Relaxed point defects in SbB4Br4 (P4/nnc)

Each is one defect in a periodic cell, named by the atoms that it adds and removes. Nearby atoms may have rearranged, and its site needn't be the most stable one. Unless it was free, the lattice is the bulk crystal's, which may come from another functional.

Sb in place of one Br atom (B32Br31Sb9, charge +2), loosely relaxed in r2SCAN+rVV10:
72
Lattice="-8.7405 -8.7405 0 8.7405 -8.7405 0 0 -8.7405 10.9232" pbc="T T T"
B 1.189 -8.155 0.724
B -0.582 -7.432 0.691
B 0.471 -9.926 0.791
B 7.522 -9.329 0.836
B -1.287 -9.176 0.751
B 0.489 -1.4 0.804
B -0.47 -16.344 0.933
B -7.454 -8.455 0.96
Sb -5.233 -7.706 0.955
Br 2.94 -7.458 1.245
Br -1.336 -5.695 1.171
Br 1.17 -3.171 1.244
Br 5.749 -9.96 1.357
Br -3.065 -9.851 1.387
Br -1.106 -14.591 1.519
Br 1.185 -11.626 1.45
Sb -0.046 -8.599 2.631
Sb 0.046 -17.697 2.78
Sb -4.391 -13.243 2.805
Sb 4.39 -12.882 2.777
Br -3.459 -7.326 3.816
Br 1.456 -14.316 3.851
Br -1.4 -11.923 3.992
Br -5.658 -10.168 4.003
Br 7.398 -11.9 4.205
Br 1.386 -5.659 4.212
Br -3.151 -16.147 4.268
Br 3.131 -10.034 4.271
B 4.8 -14.309 4.573
B 3.11 -13.567 4.609
B -3.121 -12.604 4.635
B -4.901 -11.893 4.617
B -3.84 -14.377 4.736
B -5.614 -13.661 4.715
B 5.624 -12.577 4.686
B 3.824 -11.802 4.72
B 3.765 -14.391 6.061
B 5.575 -13.748 6.087
B -5.61 -12.535 6.14
B -3.819 -11.779 6.075
B -4.867 -14.275 6.23
B -3.094 -13.568 6.166
B 3.105 -12.622 6.156
B 4.889 -11.928 6.19
Br 3.009 -16.126 6.548
Br 7.293 -14.581 6.547
Br -3.097 -10.016 6.524
Br 1.373 -20.621 6.715
Br -1.361 -14.253 6.762
Br 1.413 -11.885 6.811
Br -3.16 -18.962 6.87
Br -5.59 -15.972 6.927
Sb 4.366 -13.284 7.989
Sb -4.306 -12.895 8.015
Sb -0.05 -17.606 8.294
Sb 0.142 -8.559 8.438
Br -2.995 -16.249 9.479
Br 1.15 -14.542 9.472
Br -1.246 -11.614 9.472
Br 2.944 -18.69 9.655
Br 5.841 -16.227 9.739
Br -1.283 -20.532 9.804
Br -5.608 -18.509 9.87
B 0.464 -16.249 10.126
B -0.578 -18.754 10.233
B 1.194 -18.005 10.203
B -1.282 -16.969 10.155
B -0.51 -9.975 10.219
Br 1.862 -23.437 10.331
B -7.496 -18.062 10.338
B 7.555 -16.95 10.319
B 0.643 -25.066 10.465

Sb in place of one Br atom (B32Br31Sb9, charge -2), loosely relaxed in r2SCAN+rVV10:
72
Lattice="-8.7405 -8.7405 0 8.7405 -8.7405 0 0 -8.7405 10.9232" pbc="T T T"
B -7.402 -8.039 0.498
B -0.463 -16.15 0.593
B -8.18 -9.745 0.646
B 7.588 -9.071 0.611
B 0.541 -9.99 0.731
B -1.215 -9.27 0.759
B 1.27 -8.226 0.757
B -0.508 -7.502 0.783
Br -1.255 -14.406 1.161
Br 1.261 -2.798 1.228
Br 1.199 -11.746 1.27
Br -2.925 -10.035 1.317
Br 3.021 -7.54 1.305
Br -1.216 -5.789 1.398
Br 5.977 -9.727 1.477
Sb -5.575 -7.625 1.799
Sb 0.463 -17.123 2.582
Sb 0.043 -8.77 2.64
Sb 4.058 -13.608 2.674
Sb -4.349 -13.192 2.867
Br 7.168 -12.08 3.953
Br 3.236 -10.308 3.979
Br -3.049 -16.114 4.195
Br -1.419 -11.885 4.24
Br -5.559 -10.224 4.159
Br 1.379 -5.66 4.15
Br -3.048 -7.483 4.391
Br 1.177 -14.324 4.473
B 4.814 -14.46 4.736
B -5.616 -13.711 4.727
B 5.482 -12.716 4.709
B 3.864 -12.033 4.704
B -3.827 -14.421 4.764
B 3.045 -13.73 4.776
B -3.146 -12.645 4.767
B -4.899 -11.954 4.752
B -4.913 -14.442 6.209
B 5.591 -13.66 6.184
B -5.655 -12.663 6.209
B 3.117 -12.592 6.195
B 4.879 -11.965 6.234
B -3.893 -11.943 6.242
B 3.795 -14.423 6.253
B -3.162 -13.674 6.255
Br -3.09 -18.944 6.647
Br 1.348 -20.636 6.698
Br -5.576 -16.2 6.727
Br 3.066 -16.175 6.826
Br 7.346 -14.293 6.795
Br 1.42 -11.803 6.811
Br -1.427 -14.324 6.892
Br -3.231 -10.217 6.857
Sb -4.464 -13.194 8.111
Sb 4.337 -13.187 8.114
Sb 0.018 -8.649 8.166
Sb 0.01 -17.421 8.32
Br 1.321 -23.085 9.481
Br -5.682 -18.607 9.532
Br -1.222 -20.403 9.554
Br 2.981 -18.721 9.616
Br 5.705 -16.247 9.56
Br -2.985 -16.237 9.695
Br 1.203 -14.455 9.69
Br -1.267 -11.617 9.66
B 0.602 -24.844 10.031
B -7.425 -17.839 10.043
B 7.486 -16.905 10.047
B -0.548 -9.841 10.106
B -0.513 -18.698 10.183
B 1.255 -17.989 10.185
B -1.23 -16.939 10.218
B 0.528 -16.207 10.225

Sb in place of one Br atom (B32Br31Sb9, charge +1, atomic moments summing to 0.5 μB), relaxed in r2SCAN+rVV10:
72
Lattice="-8.7405 -8.7405 0 8.7405 -8.7405 0 0 -8.7405 10.9232" pbc="T T T"
B -1.283 -9.221 0.721
B 1.202 -8.166 0.727
B -0.581 -7.463 0.68
B 0.486 -9.94 0.769
B 7.594 -9.272 0.83
B 0.575 -1.329 0.831
B -0.406 -16.29 0.877
B -7.365 -8.345 0.933
Sb -5.403 -7.155 1.157
Br -1.341 -5.731 1.191
Br -3.041 -9.911 1.296
Br 2.942 -7.455 1.273
Br -1.094 -14.544 1.424
Br 1.183 -11.651 1.416
Br 5.825 -9.898 1.367
Br 1.192 -3.107 1.354
Sb -0.06 -8.643 2.604
Sb 4.271 -12.923 2.74
Sb 0.102 -17.561 2.759
Sb -4.424 -13.185 2.844
Br -3.554 -7.366 3.815
Br 1.312 -14.268 4.002
Br -1.435 -11.884 4.048
Br 7.329 -11.99 4.102
Br -5.707 -10.186 4.127
Br -3.134 -16.109 4.218
Br 3.139 -10.036 4.239
Br 1.384 -5.687 4.251
B 4.709 -14.335 4.544
B 3.03 -13.569 4.621
B 5.556 -12.623 4.636
B -3.845 -14.366 4.746
B -3.149 -12.587 4.68
B -4.936 -11.901 4.699
B 3.803 -11.816 4.711
B -5.625 -13.676 4.762
B 5.521 -13.767 6.043
B 3.724 -14.392 6.06
B -3.844 -11.809 6.146
B -3.096 -13.59 6.188
B -5.619 -12.588 6.215
B 3.073 -12.602 6.153
B 4.878 -11.949 6.163
B -4.855 -14.324 6.254
Br 7.224 -14.636 6.478
Br 2.968 -16.121 6.581
Br -3.136 -10.046 6.628
Br -1.349 -14.264 6.741
Br 1.361 -20.711 6.825
Br -3.107 -18.993 6.785
Br 1.374 -11.867 6.776
Br -5.537 -16.047 6.903
Sb 4.347 -13.266 7.979
Sb -4.289 -12.987 8.066
Sb 0.014 -17.567 8.289
Sb 0.22 -8.634 8.436
Br -2.976 -16.3 9.454
Br 1.171 -14.515 9.525
Br -1.181 -11.62 9.564
Br -1.217 -20.529 9.712
Br -5.672 -18.844 9.727
Br 2.99 -18.7 9.679
Br 5.915 -16.23 9.69
Br 1.778 -23.323 10.146
B -1.263 -16.98 10.132
B 0.488 -16.242 10.133
B -0.537 -18.752 10.198
B 1.232 -18.005 10.201
B -0.429 -9.954 10.246
B -7.368 -18.074 10.34
B 7.63 -16.94 10.29
B 0.721 -25.042 10.402

Sb in place of one Br atom (B32Br31Sb9, charge -1, atomic moments summing to 0.5 μB), loosely relaxed in r2SCAN+rVV10:
72
Lattice="-8.7405 -8.7405 0 8.7405 -8.7405 0 0 -8.7405 10.9232" pbc="T T T"
B -7.406 -8.143 0.511
B -0.441 -16.221 0.627
B 7.581 -9.146 0.618
B 0.567 -1.127 0.608
B 0.497 -9.972 0.752
B -1.263 -9.228 0.788
B 1.239 -8.213 0.764
B -0.527 -7.47 0.799
Br -1.17 -14.482 1.243
Br 1.285 -2.907 1.156
Br 1.174 -11.721 1.294
Br 3.005 -7.557 1.299
Br -2.991 -9.95 1.373
Br 5.941 -9.797 1.437
Br -1.197 -5.735 1.402
Sb -5.711 -7.505 1.813
Sb 0.394 -17.345 2.562
Sb 0.017 -8.746 2.654
Sb 4.294 -13.353 2.772
Sb -4.339 -13.201 2.863
Br 3.225 -10.235 4.031
Br 7.288 -12.028 4.056
Br -5.59 -10.237 4.148
Br 1.39 -5.67 4.147
Br -3.055 -16.124 4.192
Br -1.412 -11.879 4.219
Br 1.257 -14.266 4.292
Br -3.06 -7.455 4.341
B 4.855 -14.444 4.742
B -5.607 -13.721 4.723
B 3.09 -13.694 4.743
B 5.564 -12.685 4.7
B -4.898 -11.96 4.734
B 3.878 -11.97 4.682
B -3.818 -14.422 4.76
B -3.136 -12.64 4.759
B -4.898 -14.434 6.212
B 3.808 -14.398 6.23
B -3.143 -13.671 6.248
B 5.6 -13.67 6.191
B -5.648 -12.663 6.2
B 3.126 -12.6 6.177
B -3.89 -11.928 6.228
B 4.894 -11.936 6.197
Br 1.35 -20.661 6.707
Br -3.094 -18.93 6.667
Br -5.569 -16.186 6.741
Br 3.064 -16.133 6.784
Br 7.344 -14.321 6.802
Br 1.415 -11.845 6.772
Br -3.254 -10.181 6.817
Br -1.401 -14.327 6.861
Sb -4.435 -13.169 8.098
Sb 4.351 -13.148 8.087
Sb 0.016 -8.674 8.167
Sb -0.074 -17.419 8.343
Br -5.672 -18.647 9.506
Br 1.331 -23.142 9.55
Br -1.285 -20.411 9.632
Br 2.923 -18.697 9.601
Br 5.731 -16.248 9.596
Br -1.272 -11.656 9.605
Br -3.03 -16.175 9.738
Br 1.203 -14.467 9.671
B 0.602 -24.905 10.047
B -7.425 -17.909 10.029
B 7.507 -16.93 10.065
B -0.542 -9.9 10.089
B -0.573 -18.684 10.213
B 1.2 -17.979 10.194
B -1.28 -16.905 10.246
B 0.497 -16.201 10.228

B in place of one Br atom (B33Br31Sb8, charge +2), loosely relaxed in r2SCAN+rVV10:
72
Lattice="-8.7405 -8.7405 0 8.7405 -8.7405 0 0 -8.7405 10.9232" pbc="T T T"
B 0.559 -9.919 0.705
B -1.193 -9.181 0.726
B 1.312 -8.159 0.664
B -0.45 -7.419 0.686
B 7.421 -9.19 0.785
B -0.723 -16.141 0.899
B -8.267 -9.86 0.972
B 1.112 -16.825 1.115
Br 5.724 -10.045 1.162
Br 3.059 -7.45 1.2
Br -1.121 -5.658 1.234
Br 1.23 -11.672 1.293
Br -1.468 -14.417 1.371
Br -2.915 -9.87 1.35
Br 1.128 -2.838 1.569
B 1.338 -16.059 2.492
Sb 4.568 -13.253 2.626
Sb 0.094 -8.631 2.579
Sb -4.458 -13.154 2.844
Sb -0.459 -17.523 2.949
Br 1.404 -14.742 3.903
Br 3.272 -10.247 3.924
Br -3.268 -16.188 4.125
Br -1.426 -11.97 4.078
Br 7.413 -11.961 4.08
Br -3.016 -7.477 4.051
Br -5.616 -10.163 4.219
Br 1.35 -5.655 4.196
B 3.327 -13.755 4.478
B 3.932 -11.973 4.5
B 5.026 -14.49 4.584
B 5.679 -12.698 4.583
B -3.901 -14.413 4.701
B -3.152 -12.659 4.694
B -4.912 -11.922 4.743
B -5.654 -13.687 4.755
B 3.128 -12.731 5.945
B 3.883 -14.495 6.006
B 4.886 -11.978 6.035
B 5.643 -13.732 6.098
B -4.905 -14.415 6.219
B -3.122 -13.719 6.165
B -5.613 -12.647 6.24
B -3.828 -11.933 6.197
Br 1.36 -12.044 6.393
Br 3.154 -16.211 6.578
Br -3.23 -18.986 6.684
Br -1.371 -14.452 6.668
Br 7.374 -14.371 6.729
Br -5.632 -16.15 6.801
Br -3.081 -10.214 6.758
Br 1.396 -20.716 6.851
Sb 4.282 -13.22 7.898
Sb -4.303 -13.178 8.079
Sb -0.006 -17.472 8.269
Sb 0.281 -8.515 8.533
Br 3.004 -18.689 9.544
Br 5.831 -16.275 9.528
Br 1.294 -14.475 9.495
Br -0.862 -11.541 9.529
Br -1.252 -20.416 9.632
Br -2.961 -16.18 9.627
Br 1.315 -23.102 9.98
Br -5.659 -18.482 10.023
B 1.277 -17.973 10.126
B 0.572 -16.197 10.106
B -0.51 -18.681 10.165
B -1.213 -16.897 10.155
B 7.54 -16.846 10.254
B -0.365 -9.846 10.339
B 0.54 -24.796 10.524
B -7.407 -17.81 10.548

B in place of one Br atom (B33Br31Sb8, charge -2), loosely relaxed in r2SCAN+rVV10:
72
Lattice="-8.7405 -8.7405 0 8.7405 -8.7405 0 0 -8.7405 10.9232" pbc="T T T"
B -7.151 -8.069 0.645
B -0.218 -16.157 0.742
B 0.447 -9.975 0.712
B -8.001 -9.756 0.742
B -1.296 -9.214 0.745
B 7.786 -9.057 0.738
B 1.211 -8.228 0.725
B -0.539 -7.463 0.746
Br -1.018 -14.443 1.341
Br 1.109 -11.719 1.264
Br -3.044 -9.889 1.329
Br 2.983 -7.588 1.274
Br 1.364 -2.835 1.317
Br -1.214 -5.749 1.362
Br 6.179 -9.677 1.619
B 2.37 -16.061 1.89
Sb 3.642 -14.226 2.444
Sb -0.022 -8.728 2.613
Sb 0.681 -17.21 2.809
Sb -4.38 -13.106 2.851
Br 7.027 -12.258 3.797
Br 3.305 -10.48 3.75
Br 1.357 -5.598 4.114
Br -3.077 -16.037 4.184
Br -1.45 -11.813 4.229
Br -5.545 -10.096 4.181
Br -3.068 -7.52 4.286
B 4.705 -14.528 4.643
B 5.385 -12.858 4.65
B 3.826 -12.156 4.627
Br 1.043 -14.438 4.665
B 2.97 -13.822 4.676
B -5.646 -13.639 4.702
B -4.925 -11.867 4.739
B -3.854 -14.34 4.751
B -3.178 -12.572 4.759
B 5.509 -13.749 6.139
B 3.059 -12.612 6.105
B 4.833 -12.038 6.146
B 3.754 -14.501 6.19
B -4.947 -14.368 6.189
B -5.707 -12.598 6.186
B -3.925 -11.877 6.235
B -3.213 -13.599 6.25
Br -3.12 -19.013 6.53
Br 1.268 -20.621 6.654
Br -5.602 -16.135 6.702
Br 1.405 -11.743 6.719
Br 3.079 -16.242 6.847
Br 7.25 -14.416 6.752
Br -1.488 -14.236 6.928
Br -3.203 -10.19 6.899
Sb 4.237 -13.202 8.038
Sb -4.539 -13.127 8.102
Sb -0.079 -17.428 8.294
Sb 0.167 -8.562 8.297
Br -5.568 -18.676 9.545
Br -1.336 -20.41 9.594
Br 2.899 -18.727 9.585
Br 1.202 -14.477 9.629
Br 1.567 -23.069 9.688
Br -3.037 -16.15 9.699
Br -1.112 -11.556 9.727
Br 5.876 -16.199 9.762
B -0.611 -18.686 10.172
B 1.173 -17.993 10.155
B -7.24 -17.846 10.176
B -1.296 -16.902 10.197
B 7.659 -16.906 10.192
B 0.487 -16.211 10.184
B -7.9 -16.113 10.164
B -0.359 -9.817 10.228

B in place of one Br atom (B33Br31Sb8, charge +1, atomic moments summing to 0.6 μB), loosely relaxed in r2SCAN+rVV10:
72
Lattice="-8.7405 -8.7405 0 8.7405 -8.7405 0 0 -8.7405 10.9232" pbc="T T T"
B 0.537 -9.911 0.712
B -1.224 -9.191 0.724
B 1.271 -8.151 0.679
B -0.492 -7.422 0.691
B 7.505 -9.165 0.84
B 1.252 -16.849 1.042
B -0.531 -16.162 0.988
B -8.234 -9.874 0.957
Br 3.027 -7.461 1.218
Br -1.172 -5.667 1.246
Br 1.224 -11.656 1.295
Br 5.781 -9.957 1.304
Br -2.949 -9.903 1.324
Br -1.286 -14.425 1.45
Br 1.144 -2.904 1.489
B 1.372 -16.197 2.498
Sb 4.527 -13.2 2.614
Sb 0.045 -8.637 2.582
Sb -4.418 -13.157 2.842
Sb -0.284 -17.638 3.017
Br 1.404 -14.552 3.737
Br 3.244 -10.221 3.959
Br -3.161 -7.489 3.959
Br -3.21 -16.159 4.135
Br 7.401 -12.036 4.077
Br -1.418 -11.898 4.1
Br -5.646 -10.18 4.184
Br 1.384 -5.679 4.212
B 3.224 -13.744 4.438
B 4.921 -14.494 4.531
B 3.892 -11.972 4.491
B 5.645 -12.731 4.566
B -3.864 -14.4 4.716
B -3.138 -12.628 4.698
B -4.91 -11.917 4.732
B -5.62 -13.687 4.751
B 3.089 -12.728 5.931
B 3.797 -14.499 5.962
B 4.859 -12.015 6.021
B 5.576 -13.786 6.053
B -4.87 -14.396 6.225
B -3.104 -13.678 6.176
B -5.605 -12.639 6.23
B -3.833 -11.898 6.189
Br 3.016 -16.206 6.501
Br 1.371 -11.972 6.475
Br -3.217 -19.033 6.673
Br 7.3 -14.479 6.659
Br -1.35 -14.396 6.7
Br -3.121 -10.159 6.736
Br 1.394 -20.713 6.827
Br -5.573 -16.125 6.84
Sb 4.244 -13.264 7.869
Sb -4.299 -13.137 8.08
Sb -0.027 -17.468 8.274
Sb 0.243 -8.503 8.532
Br 1.255 -14.464 9.507
Br -1.228 -20.434 9.638
Br 2.991 -18.653 9.556
Br -2.999 -16.207 9.618
Br -0.994 -11.525 9.586
Br 5.882 -16.152 9.692
Br -5.695 -18.618 9.881
Br 1.517 -23.124 10.073
B 1.255 -17.957 10.136
B 0.537 -16.189 10.117
B -0.522 -18.684 10.167
B -1.245 -16.901 10.156
B 7.592 -16.83 10.343
B -0.395 -9.826 10.341
B 0.673 -24.834 10.475
B -7.369 -17.839 10.52

B in place of one Br atom (B33Br31Sb8, charge -1, atomic moments summing to 0.5 μB), loosely relaxed in r2SCAN+rVV10:
72
Lattice="-8.7405 -8.7405 0 8.7405 -8.7405 0 0 -8.7405 10.9232" pbc="T T T"
B -7.129 -8.053 0.63
B 0.452 -9.967 0.696
B -7.937 -9.77 0.748
B -1.294 -9.212 0.738
B 1.216 -8.219 0.712
B -0.539 -7.461 0.741
B -0.205 -16.088 0.76
B 7.859 -9.04 0.825
Br 1.123 -11.707 1.227
Br -3.045 -9.878 1.331
Br 2.988 -7.581 1.267
Br -1.218 -5.747 1.344
Br 1.416 -2.815 1.346
Br -0.991 -14.402 1.381
Br 6.212 -9.668 1.605
B 2.438 -16.059 1.819
Sb 3.684 -14.241 2.499
Sb -0.01 -8.734 2.6
Sb 0.628 -17.179 2.777
Sb -4.383 -13.09 2.855
Br 3.294 -10.518 3.748
Br 7.018 -12.263 3.814
Br 1.34 -5.572 4.082
Br -3.117 -16.038 4.178
Br -1.455 -11.825 4.238
Br -5.562 -10.084 4.215
Br -3.059 -7.571 4.321
B 4.715 -14.579 4.649
B 5.376 -12.882 4.645
B 3.811 -12.192 4.621
Br 1.036 -14.506 4.653
B -3.883 -14.335 4.744
B 2.961 -13.877 4.693
B -5.672 -13.629 4.694
B -4.94 -11.858 4.738
B -3.189 -12.568 4.764
B 5.519 -13.767 6.131
B 3.046 -12.662 6.101
B 4.819 -12.061 6.141
B 3.748 -14.533 6.2
B -4.981 -14.364 6.184
B -3.236 -13.608 6.247
B -5.73 -12.591 6.183
B -3.942 -11.875 6.24
Br -3.155 -19.029 6.508
Br 1.248 -20.613 6.66
Br -5.635 -16.145 6.667
Br 1.395 -11.793 6.726
Br 7.269 -14.394 6.753
Br 3.099 -16.262 6.894
Br -1.52 -14.233 6.939
Br -3.2 -10.201 6.918
Sb 4.258 -13.228 8.032
Sb -4.547 -13.125 8.09
Sb -0.09 -17.415 8.285
Sb 0.16 -8.583 8.3
Br -5.575 -18.668 9.513
Br 1.45 -23.048 9.618
Br -1.349 -20.396 9.574
Br 2.906 -18.718 9.582
Br 1.184 -14.458 9.632
Br -3.047 -16.149 9.703
Br 5.942 -16.182 9.783
Br -1.066 -11.527 9.758
B 1.174 -17.981 10.14
B 0.791 -24.82 10.165
B -0.612 -18.676 10.159
B -7.241 -17.864 10.159
B -1.299 -16.895 10.192
B 0.483 -16.2 10.175
B 7.731 -16.833 10.254
B -0.291 -9.802 10.258

Br in place of one Sb atom (B32Br33Sb7, charge +2), loosely relaxed in r2SCAN+rVV10:
72
Lattice="-8.7405 -8.7405 0 8.7405 -8.7405 0 0 -8.7405 10.9232" pbc="T T T"
B -0.577 -16.118 0.703
B 0.522 -9.98 0.728
B -1.252 -9.252 0.735
B 7.379 -9.334 0.698
B -7.413 -8.172 0.695
B 1.249 -8.213 0.74
B -0.523 -7.484 0.74
B 0.569 -1.354 0.67
Br 1.23 -11.725 1.288
Br -2.994 -9.97 1.293
Br 2.994 -7.518 1.309
Br -1.214 -5.74 1.314
Br -1.202 -14.481 1.351
Br 5.756 -9.973 1.359
Br -5.787 -7.562 1.379
Br 1.219 -2.942 1.395
Br -0.06 -17.45 2.48
Sb -0.002 -8.744 2.623
Sb -4.353 -13.104 2.868
Sb 4.375 -13.124 2.855
Br 3.194 -10.13 4.13
Br -3.178 -7.372 4.132
Br 1.394 -5.569 4.144
Br -3.102 -16.091 4.157
Br 1.392 -14.382 4.175
Br -1.365 -11.908 4.156
Br 7.366 -11.861 4.182
Br -5.63 -10.133 4.205
B -3.83 -14.363 4.732
B 4.894 -14.373 4.725
B -5.607 -13.636 4.737
B 3.125 -13.648 4.723
B -3.104 -12.592 4.741
B 5.631 -12.598 4.726
B -4.886 -11.865 4.745
B 3.859 -11.87 4.725
B -4.886 -14.364 6.214
B 3.849 -14.373 6.202
B 5.618 -13.658 6.207
B -3.102 -13.647 6.213
B -5.61 -12.6 6.219
B 3.134 -12.589 6.204
B -3.824 -11.877 6.224
B 4.903 -11.868 6.202
Br -5.609 -16.113 6.745
Br 7.377 -14.385 6.728
Br 1.381 -11.868 6.735
Br 1.394 -20.673 6.819
Br -3.165 -18.869 6.791
Br 3.171 -16.106 6.8
Br -1.366 -14.333 6.796
Br -3.119 -10.109 6.751
Sb -4.353 -13.123 8.092
Sb 4.379 -13.119 8.081
Sb -0.006 -17.457 8.292
Sb -0.062 -8.724 8.313
Br 1.124 -23.285 9.504
Br -5.817 -18.605 9.498
Br 5.765 -16.329 9.537
Br -1.137 -11.698 9.513
Br -1.218 -20.461 9.605
Br 2.984 -18.693 9.603
Br -2.997 -16.234 9.631
Br 1.235 -14.477 9.625
B 0.496 -24.96 10.244
B -0.526 -18.714 10.175
B -7.495 -17.986 10.228
B 1.245 -17.986 10.174
B -1.25 -16.942 10.18
B 0.524 -16.219 10.184
B -0.522 -10.011 10.239
B 7.451 -16.961 10.265

Br in place of one Sb atom (B32Br33Sb7, charge -2), loosely relaxed in r2SCAN+rVV10:
72
Lattice="-8.7405 -8.7405 0 8.7405 -8.7405 0 0 -8.7405 10.9232" pbc="T T T"
B -0.49 -16.192 0.29
B 0.551 -1.329 0.283
B 7.92 -9.103 0.582
B -7.854 -8.42 0.577
B 0.491 -9.965 0.732
B -1.266 -9.222 0.74
B 1.234 -8.217 0.747
B -0.52 -7.477 0.758
Br -1.109 -14.635 1.242
Br 1.169 -2.882 1.248
Br 1.182 -11.72 1.276
Br -3.039 -9.88 1.279
Br 3.012 -7.573 1.29
Br -1.208 -5.728 1.32
Br 6.456 -9.649 1.735
Br -6.379 -7.87 1.709
Sb -0.015 -8.738 2.628
Sb -4.403 -13.104 2.849
Sb 4.403 -13.127 2.872
Br -3.113 -16.033 4.115
Br -1.431 -11.854 4.133
Br 3.214 -10.13 4.109
Br 1.375 -14.238 4.181
Br 7.402 -11.994 4.238
Br -5.675 -10.188 4.189
Br -3.165 -7.37 4.189
Br 1.382 -5.645 4.163
B -3.854 -14.354 4.714
B -5.625 -13.657 4.725
B 3.116 -13.603 4.738
B -3.161 -12.578 4.716
B -4.929 -11.877 4.741
B 3.882 -11.866 4.734
B 4.887 -14.364 4.758
B 5.65 -12.626 4.757
Br 0.003 -17.492 5.284
B -4.882 -14.378 6.194
B 3.837 -14.344 6.224
B -3.126 -13.621 6.191
B 5.602 -13.643 6.242
B -5.638 -12.632 6.214
B 3.135 -12.567 6.212
B -3.881 -11.878 6.206
B 4.903 -11.865 6.22
Br -3.131 -18.87 6.741
Br -5.54 -16.146 6.716
Br -1.372 -14.28 6.722
Br 1.366 -20.713 6.797
Br 3.122 -16.067 6.772
Br 7.324 -14.349 6.836
Br 1.396 -11.859 6.752
Br -3.227 -10.118 6.757
Sb 0.021 -8.745 7.971
Sb -0.023 -17.435 8.116
Sb -4.371 -13.137 8.073
Sb 4.353 -13.098 8.102
Br -5.642 -18.643 9.444
Br 1.459 -23.276 9.522
Br 5.691 -16.37 9.469
Br -1.41 -11.722 9.512
Br -1.241 -20.412 9.596
Br 2.925 -18.707 9.594
Br -2.964 -16.182 9.626
Br 1.218 -14.495 9.625
B 1.267 -9.346 9.849
B 7.524 -16.921 9.865
B -8.189 -16.238 9.861
B -0.5 -10.019 9.859
B -0.535 -18.642 10.156
B 1.174 -17.966 10.161
B -1.206 -16.929 10.173
B 0.499 -16.258 10.178

Br in place of one Sb atom (B32Br33Sb7, charge -1, atomic moments summing to 0.7 μB), loosely relaxed in r2SCAN+rVV10:
72
Lattice="-8.7405 -8.7405 0 8.7405 -8.7405 0 0 -8.7405 10.9232" pbc="T T T"
B -0.512 -16.188 0.279
B 0.549 -1.32 0.278
B 7.872 -9.114 0.549
B -7.834 -8.395 0.549
B 0.486 -9.964 0.733
B -1.272 -9.213 0.755
B 1.234 -8.218 0.754
B -0.52 -7.471 0.774
Br -1.111 -14.656 1.23
Br 1.153 -2.84 1.247
Br 1.171 -11.721 1.288
Br -3.038 -9.88 1.308
Br 3.012 -7.576 1.299
Br -1.196 -5.72 1.354
Br 6.45 -9.663 1.719
Br -6.413 -7.851 1.721
Sb -0.008 -8.743 2.64
Sb -4.379 -13.122 2.846
Sb 4.401 -13.128 2.877
Br -3.066 -16.047 4.14
Br -1.41 -11.874 4.124
Br 3.228 -10.124 4.107
Br 1.396 -5.634 4.141
Br 1.375 -14.258 4.193
Br 7.394 -11.977 4.237
Br -5.677 -10.199 4.165
Br -3.191 -7.381 4.173
B -3.833 -14.367 4.712
B -5.609 -13.664 4.714
B 3.115 -13.605 4.735
B -3.141 -12.589 4.71
B -4.915 -11.887 4.722
B 3.883 -11.864 4.733
B 4.881 -14.371 4.755
B 5.648 -12.629 4.751
Br 0.019 -17.505 5.343
B -4.872 -14.381 6.189
B 3.831 -14.351 6.22
B 5.599 -13.651 6.238
B -3.11 -13.628 6.187
B -5.627 -12.636 6.198
B 3.139 -12.566 6.211
B -3.869 -11.881 6.193
B 4.907 -11.865 6.217
Br -5.544 -16.148 6.71
Br -1.367 -14.29 6.748
Br -3.213 -10.113 6.731
Br 1.383 -20.712 6.786
Br -3.125 -18.874 6.752
Br 3.11 -16.072 6.774
Br 7.33 -14.364 6.823
Br 1.399 -11.844 6.758
Sb 0.017 -8.749 7.954
Sb -0.036 -17.426 8.135
Sb -4.361 -13.138 8.071
Sb 4.352 -13.097 8.102
Br -5.651 -18.578 9.433
Br 5.678 -16.43 9.444
Br 1.424 -23.282 9.475
Br -1.387 -11.706 9.467
Br -1.251 -20.408 9.611
Br 2.911 -18.714 9.595
Br 1.22 -14.487 9.647
Br -2.967 -16.154 9.653
B 7.483 -16.981 9.876
B -8.157 -16.244 9.879
B -0.547 -10.004 9.877
B 1.291 -9.27 9.872
B -0.547 -18.636 10.165
B 1.168 -17.961 10.163
B -1.216 -16.918 10.193
B 0.494 -16.25 10.192
